Relaxed surfaces of Sr2Rh5B4 (Fmmm)

Miller indices refer to the conventional cell with roughly a = 5.5 Å, b = 10.1 Å, c = 11.3 Å. A slab's termination, or an adsorbate's site, needn't be the most stable one. Unless it was free, the lattice is the bulk crystal's, which may come from another functional.

A (001) slab (16 B, 20 Rh and 8 Sr atoms), relaxed in RPBE:
44
Lattice="5.6063 0 0 0 10.2153 0 0 0 26.7638" pbc="T T F"
Rh 1.402 7.661 7.84
Rh 4.205 7.661 7.84
Sr 2.803 0.141 8.534
Sr 0 4.967 8.534
B 2.803 6.837 9.059
B 0 8.485 9.059
B 0 1.587 9.364
B 2.803 3.521 9.364
Rh 1.402 2.554 10.455
Rh 4.205 2.554 10.455
Rh 2.803 5.176 10.515
Rh 0 10.147 10.515
Rh 1.402 7.661 10.631
Rh 4.205 7.661 10.631
B 0 1.657 11.973
B 2.803 3.451 11.973
B 2.803 6.868 12.041
B 0 8.455 12.041
Sr 0 5.137 12.093
Sr 2.803 10.186 12.093
Rh 1.402 2.554 13.298
Rh 4.205 2.554 13.298
Rh 1.402 7.661 13.466
Rh 4.205 7.661 13.466
Sr 0 0.03 14.671
B 2.803 1.761 14.723
B 0 3.347 14.723
Sr 2.803 5.078 14.671
B 0 6.764 14.79
B 2.803 8.559 14.79
Rh 1.402 2.554 16.132
Rh 4.205 2.554 16.132
Rh 2.803 0.068 16.248
Rh 0 5.039 16.248
Rh 1.402 7.661 16.309
Rh 4.205 7.661 16.309
B 0 6.695 17.4
B 2.803 8.628 17.4
B 2.803 1.73 17.704
B 0 3.378 17.704
Sr 2.803 5.248 18.23
Sr 0 10.075 18.23
Rh 1.402 2.554 18.924
Rh 4.205 2.554 18.924

A (001) slab with H added as an adsorbate (32 B, 1 H, 40 Rh and 16 Sr atoms), relaxed in RPBE with the first 48 atoms held:
89
Lattice="-11.2125 0 0 -5.6063 -10.2153 0 0 0 26.7638" pbc="T T F"
Rh -9.811 -2.554 6.59
Rh -7.008 -2.554 6.59
Rh -4.205 -2.554 6.59
Rh -1.402 -2.554 6.59
Sr -14.016 -10.075 7.284
Sr -8.409 -10.075 7.284
Sr -11.213 -5.248 7.284
Sr -5.606 -5.248 7.284
B -8.409 -3.378 7.809
B -2.803 -3.378 7.809
B -11.213 -1.73 7.809
B -5.606 -1.73 7.809
B -11.213 -8.628 8.114
B -5.606 -8.628 8.114
B -14.016 -6.695 8.114
B -8.409 -6.695 8.114
Rh -12.614 -7.661 9.205
Rh -9.811 -7.661 9.205
Rh -7.008 -7.661 9.205
Rh -4.205 -7.661 9.205
Rh -8.409 -5.039 9.265
Rh -2.803 -5.039 9.265
Rh -11.213 -0.068 9.265
Rh -5.606 -0.068 9.265
Rh -9.811 -2.554 9.381
Rh -7.008 -2.554 9.381
Rh -4.205 -2.554 9.381
Rh -1.402 -2.554 9.381
B -11.213 -8.559 10.723
B -5.606 -8.559 10.723
B -14.016 -6.764 10.723
B -8.409 -6.764 10.723
Sr -11.213 -5.078 10.843
Sr -5.606 -5.078 10.843
B -8.409 -3.347 10.791
B -2.803 -3.347 10.791
B -11.213 -1.761 10.791
B -5.606 -1.761 10.791
Sr -8.409 -0.03 10.843
Sr -2.803 -0.03 10.843
Rh -12.614 -7.661 12.048
Rh -9.811 -7.661 12.048
Rh -7.008 -7.661 12.048
Rh -4.205 -7.661 12.048
Rh -9.811 -2.554 12.216
Rh -7.008 -2.554 12.216
Rh -4.205 -2.554 12.216
Rh -1.402 -2.554 12.216
Sr -11.211 -10.187 13.429
Sr -5.608 -10.187 13.429
Sr -14.016 -5.134 13.437
Sr -8.409 -5.136 13.428
B -14.016 -8.455 13.472
B -8.409 -8.502 13.474
B -11.206 -6.891 13.494
B -5.613 -6.891 13.494
B -8.409 -1.662 13.545
B -2.803 -1.596 13.485
B -11.244 -3.399 13.586
B -5.575 -3.399 13.586
Rh -8.409 -10.189 14.947
Rh -15.414 -7.66 14.885
Rh -12.617 -7.66 14.885
Rh -9.8 -7.657 14.881
Rh -7.018 -7.657 14.881
Rh -14.016 -10.151 15.005
Rh -4.153 -2.508 15.032
Rh -1.453 -2.508 15.032
Rh -11.206 -5.172 15.055
Rh -5.613 -5.172 15.055
Rh -9.808 -2.567 15.065
Rh -7.011 -2.567 15.065
B -11.301 -3.458 16.127
B -5.518 -3.458 16.127
B -8.409 -1.589 16.155
B -11.203 -6.863 16.441
B -5.615 -6.863 16.441
B -8.409 -8.643 16.463
B -14.016 -8.52 16.46
B -2.803 -1.568 16.462
Sr -8.409 -4.967 16.981
Sr -2.803 -4.932 17.002
Sr -11.28 -0.198 16.997
Sr -5.538 -0.198 16.997
Rh -15.422 -7.678 17.663
Rh -12.609 -7.678 17.663
Rh -9.792 -7.694 17.652
Rh -7.027 -7.694 17.652
H -2.803 -1.47 17.702

A (001) slab with H added as an adsorbate (32 B, 1 H, 40 Rh and 16 Sr atoms), relaxed in RPBE with the first 48 atoms held:
89
Lattice="-11.2125 0 0 -5.6063 -10.2153 0 0 0 26.7638" pbc="T T F"
Rh -9.811 -2.554 6.59
Rh -7.008 -2.554 6.59
Rh -4.205 -2.554 6.59
Rh -1.402 -2.554 6.59
Sr -14.016 -10.075 7.284
Sr -8.409 -10.075 7.284
Sr -11.213 -5.248 7.284
Sr -5.606 -5.248 7.284
B -8.409 -3.378 7.809
B -2.803 -3.378 7.809
B -11.213 -1.73 7.809
B -5.606 -1.73 7.809
B -11.213 -8.628 8.114
B -5.606 -8.628 8.114
B -14.016 -6.695 8.114
B -8.409 -6.695 8.114
Rh -12.614 -7.661 9.205
Rh -9.811 -7.661 9.205
Rh -7.008 -7.661 9.205
Rh -4.205 -7.661 9.205
Rh -8.409 -5.039 9.265
Rh -2.803 -5.039 9.265
Rh -11.213 -0.068 9.265
Rh -5.606 -0.068 9.265
Rh -9.811 -2.554 9.381
Rh -7.008 -2.554 9.381
Rh -4.205 -2.554 9.381
Rh -1.402 -2.554 9.381
B -11.213 -8.559 10.723
B -5.606 -8.559 10.723
B -14.016 -6.764 10.723
B -8.409 -6.764 10.723
Sr -11.213 -5.078 10.843
Sr -5.606 -5.078 10.843
B -8.409 -3.347 10.791
B -2.803 -3.347 10.791
B -11.213 -1.761 10.791
B -5.606 -1.761 10.791
Sr -8.409 -0.03 10.843
Sr -2.803 -0.03 10.843
Rh -12.614 -7.661 12.048
Rh -9.811 -7.661 12.048
Rh -7.008 -7.661 12.048
Rh -4.205 -7.661 12.048
Rh -9.811 -2.554 12.216
Rh -7.008 -2.554 12.216
Rh -4.205 -2.554 12.216
Rh -1.402 -2.554 12.216
Sr -11.212 -10.179 13.417
Sr -5.606 -10.177 13.426
Sr -14.01 -5.132 13.42
Sr -8.414 -5.132 13.419
B -14.017 -8.47 13.465
B -8.408 -8.47 13.465
B -11.212 -6.879 13.48
B -5.606 -6.875 13.479
B -11.212 -3.439 13.547
B -8.41 -1.645 13.529
B -2.803 -1.645 13.529
B -5.606 -3.447 13.556
Rh -12.619 -7.641 14.88
Rh -9.806 -7.641 14.88
Rh -7.019 -7.623 14.886
Rh -4.194 -7.623 14.887
Rh -14.015 -10.133 14.993
Rh -8.409 -10.133 14.994
Rh -11.212 -5.165 15.008
Rh -5.606 -5.16 14.996
Rh -9.807 -2.553 15.06
Rh -7.012 -2.551 15.06
Rh -4.2 -2.551 15.059
Rh -1.406 -2.553 15.059
B -11.213 -3.502 16.154
B -5.607 -3.504 16.151
B -8.411 -1.567 16.151
B -2.802 -1.568 16.151
B -11.212 -6.847 16.434
B -14.025 -8.519 16.461
B -8.399 -8.519 16.461
B -5.606 -6.918 16.451
Sr -8.396 -4.945 16.986
Sr -2.817 -4.945 16.986
Sr -11.213 -0.133 16.991
Sr -5.606 -0.126 16.977
Rh -12.628 -7.643 17.646
Rh -9.796 -7.643 17.647
Rh -6.995 -7.662 17.712
Rh -4.217 -7.663 17.712
H -5.606 -8.137 18.798

A (001) slab with S added as an adsorbate (32 B, 40 Rh, 1 S and 16 Sr atoms), relaxed in RPBE with the first 48 atoms held:
89
Lattice="-11.2125 0 0 -5.6063 -10.2153 0 0 0 26.7638" pbc="T T F"
Rh -9.811 -2.554 6.59
Rh -7.008 -2.554 6.59
Rh -4.205 -2.554 6.59
Rh -1.402 -2.554 6.59
Sr -14.016 -10.075 7.284
Sr -8.409 -10.075 7.284
Sr -11.213 -5.248 7.284
Sr -5.606 -5.248 7.284
B -8.409 -3.378 7.809
B -2.803 -3.378 7.809
B -11.213 -1.73 7.809
B -5.606 -1.73 7.809
B -11.213 -8.628 8.114
B -5.606 -8.628 8.114
B -14.016 -6.695 8.114
B -8.409 -6.695 8.114
Rh -12.614 -7.661 9.205
Rh -9.811 -7.661 9.205
Rh -7.008 -7.661 9.205
Rh -4.205 -7.661 9.205
Rh -8.409 -5.039 9.265
Rh -2.803 -5.039 9.265
Rh -11.213 -0.068 9.265
Rh -5.606 -0.068 9.265
Rh -9.811 -2.554 9.381
Rh -7.008 -2.554 9.381
Rh -4.205 -2.554 9.381
Rh -1.402 -2.554 9.381
B -11.213 -8.559 10.723
B -5.606 -8.559 10.723
B -14.016 -6.764 10.723
B -8.409 -6.764 10.723
Sr -11.213 -5.078 10.843
Sr -5.606 -5.078 10.843
B -8.409 -3.347 10.791
B -2.803 -3.347 10.791
B -11.213 -1.761 10.791
B -5.606 -1.761 10.791
Sr -8.409 -0.03 10.843
Sr -2.803 -0.03 10.843
Rh -12.614 -7.661 12.048
Rh -9.811 -7.661 12.048
Rh -7.008 -7.661 12.048
Rh -4.205 -7.661 12.048
Rh -9.811 -2.554 12.216
Rh -7.008 -2.554 12.216
Rh -4.205 -2.554 12.216
Rh -1.402 -2.554 12.216
Sr -11.213 -10.179 13.42
Sr -14.01 -5.136 13.42
Sr -8.415 -5.136 13.42
Sr -5.606 -10.171 13.461
B -14.018 -8.471 13.462
B -8.407 -8.471 13.462
B -11.213 -6.887 13.488
B -5.606 -6.869 13.469
B -11.213 -3.439 13.547
B -8.411 -1.648 13.533
B -2.802 -1.648 13.533
B -5.606 -3.452 13.55
Rh -12.618 -7.649 14.886
Rh -9.807 -7.649 14.886
Rh -7.027 -7.612 14.887
Rh -4.185 -7.612 14.887
Rh -14.007 -10.132 14.991
Rh -8.418 -10.132 14.991
Rh -11.213 -5.172 15.016
Rh -5.606 -5.156 14.983
Rh -9.805 -2.566 15.057
Rh -1.408 -2.566 15.057
Rh -7.01 -2.549 15.059
Rh -4.203 -2.549 15.059
B -5.606 -3.507 16.15
B -8.413 -1.571 16.144
B -2.8 -1.571 16.144
B -11.213 -3.511 16.156
B -11.213 -6.859 16.439
B -5.606 -6.89 16.432
B -14.05 -8.515 16.46
B -8.375 -8.515 16.46
Sr -8.378 -4.947 16.992
Sr -2.834 -4.947 16.992
Sr -5.606 -0.128 16.991
Sr -11.213 -0.272 17.094
Rh -12.637 -7.65 17.641
Rh -9.788 -7.65 17.641
Rh -6.97 -7.702 17.709
Rh -4.242 -7.702 17.709
S -5.606 -8.523 19.399

A (001) slab with S added as an adsorbate (32 B, 40 Rh, 1 S and 16 Sr atoms), relaxed in RPBE with the first 48 atoms held:
89
Lattice="-11.2125 0 0 -5.6063 -10.2153 0 0 0 26.7638" pbc="T T F"
Rh -9.811 -2.554 6.59
Rh -7.008 -2.554 6.59
Rh -4.205 -2.554 6.59
Rh -1.402 -2.554 6.59
Sr -14.016 -10.075 7.284
Sr -8.409 -10.075 7.284
Sr -11.213 -5.248 7.284
Sr -5.606 -5.248 7.284
B -8.409 -3.378 7.809
B -2.803 -3.378 7.809
B -11.213 -1.73 7.809
B -5.606 -1.73 7.809
B -11.213 -8.628 8.114
B -5.606 -8.628 8.114
B -14.016 -6.695 8.114
B -8.409 -6.695 8.114
Rh -12.614 -7.661 9.205
Rh -9.811 -7.661 9.205
Rh -7.008 -7.661 9.205
Rh -4.205 -7.661 9.205
Rh -8.409 -5.039 9.265
Rh -2.803 -5.039 9.265
Rh -11.213 -0.068 9.265
Rh -5.606 -0.068 9.265
Rh -9.811 -2.554 9.381
Rh -7.008 -2.554 9.381
Rh -4.205 -2.554 9.381
Rh -1.402 -2.554 9.381
B -11.213 -8.559 10.723
B -5.606 -8.559 10.723
B -14.016 -6.764 10.723
B -8.409 -6.764 10.723
Sr -11.213 -5.078 10.843
Sr -5.606 -5.078 10.843
B -8.409 -3.347 10.791
B -2.803 -3.347 10.791
B -11.213 -1.761 10.791
B -5.606 -1.761 10.791
Sr -8.409 -0.03 10.843
Sr -2.803 -0.03 10.843
Rh -12.614 -7.661 12.048
Rh -9.811 -7.661 12.048
Rh -7.008 -7.661 12.048
Rh -4.205 -7.661 12.048
Rh -9.811 -2.554 12.216
Rh -7.008 -2.554 12.216
Rh -4.205 -2.554 12.216
Rh -1.402 -2.554 12.216
Sr -8.41 -5.132 13.423
Sr -11.232 -10.173 13.471
Sr -5.587 -10.172 13.47
B -8.41 -8.482 13.506
B -14.016 -8.436 13.485
B -11.213 -6.88 13.476
B -5.606 -6.88 13.476
Sr -14.015 -5.135 13.477
B -8.409 -1.665 13.54
B -2.802 -1.63 13.503
B -11.241 -3.403 13.592
B -5.577 -3.402 13.591
Rh -8.409 -10.17 14.945
Rh -12.613 -7.657 14.886
Rh -4.206 -7.656 14.886
Rh -9.807 -7.648 14.88
Rh -7.012 -7.648 14.88
Rh -14.016 -10.142 15.047
Rh -11.207 -5.18 15.034
Rh -5.612 -5.179 15.033
Rh -4.16 -2.461 15.003
Rh -1.446 -2.46 15.004
Rh -9.805 -2.528 15.068
Rh -7.014 -2.531 15.068
B -11.283 -3.475 16.066
B -5.535 -3.474 16.068
B -8.408 -1.579 16.186
B -14.016 -8.498 16.45
B -8.41 -8.527 16.419
B -11.219 -6.819 16.453
B -5.601 -6.818 16.453
B -2.803 -1.762 16.526
Sr -8.409 -4.947 16.984
Sr -5.433 -0.261 17.145
Sr -0.178 -0.26 17.145
Sr -2.805 -4.802 17.151
Rh -9.801 -7.665 17.644
Rh -7.018 -7.665 17.643
Rh -12.609 -7.671 17.653
Rh -4.209 -7.668 17.653
S -2.807 -1.753 18.335
